Relaxed structures: I41/amd Sn(110) on Pmmn Cu3Sn(021)

7 cells of Sn(110) on 2 of Cu3Sn(021), with [1-10] along [100]; the film is strained by +3.8% and −1.6% in the plane and −0.8% along its normal. The learned potential PET-MAD placed the film on the substrate, for up to three pairs of terminations. DFT then relaxed up to 6 Å on each side of the interface, with the rest of the substrate held and the rest of the film rigid, and the same atoms of each slab alone.

The strained slab of I41/amd Sn(110) alone (Sn42), relaxed in r2SCAN+rVV10:
42
Lattice="-8.5639 0 0 -4.282 -10.9685 0 0 0 24" pbc="T T F"
Sn -12.543 -10.244 6.854
Sn -8.259 -8.677 6.853
Sn -3.979 -7.11 6.853
Sn -8.261 -5.544 6.856
Sn -3.979 -3.976 6.854
Sn -8.259 -2.409 6.852
Sn -3.979 -0.843 6.854
Sn -6.314 -10.294 8.741
Sn -10.594 -8.726 8.739
Sn -6.312 -7.16 8.741
Sn -10.597 -5.593 8.741
Sn -6.313 -4.025 8.741
Sn -2.031 -2.459 8.739
Sn -6.313 -0.892 8.74
Sn -8.396 -10 11.008
Sn -4.113 -8.434 11.008
Sn -8.396 -6.866 11.009
Sn -4.114 -5.3 11.008
Sn -8.396 -3.732 11.008
Sn -4.113 -2.166 11.008
Sn -8.396 -0.599 11.008
Sn -10.689 -10.339 13.01
Sn -6.407 -8.772 13.01
Sn -10.689 -7.205 13.01
Sn -6.407 -5.638 13.01
Sn -2.125 -4.071 13.01
Sn -6.407 -2.504 13.01
Sn -2.125 -0.937 13.01
Sn -4.265 -9.563 15.124
Sn -8.547 -7.997 15.124
Sn -4.265 -6.43 15.124
Sn -8.547 -4.863 15.124
Sn -4.265 -3.296 15.124
Sn -8.547 -1.729 15.124
Sn -4.265 -0.162 15.124
Sn -6.405 -10.345 17.053
Sn -10.687 -8.778 17.053
Sn -6.405 -7.211 17.053
Sn -10.687 -5.644 17.053
Sn -6.405 -4.077 17.053
Sn -2.123 -2.51 17.053
Sn -6.405 -0.943 17.053
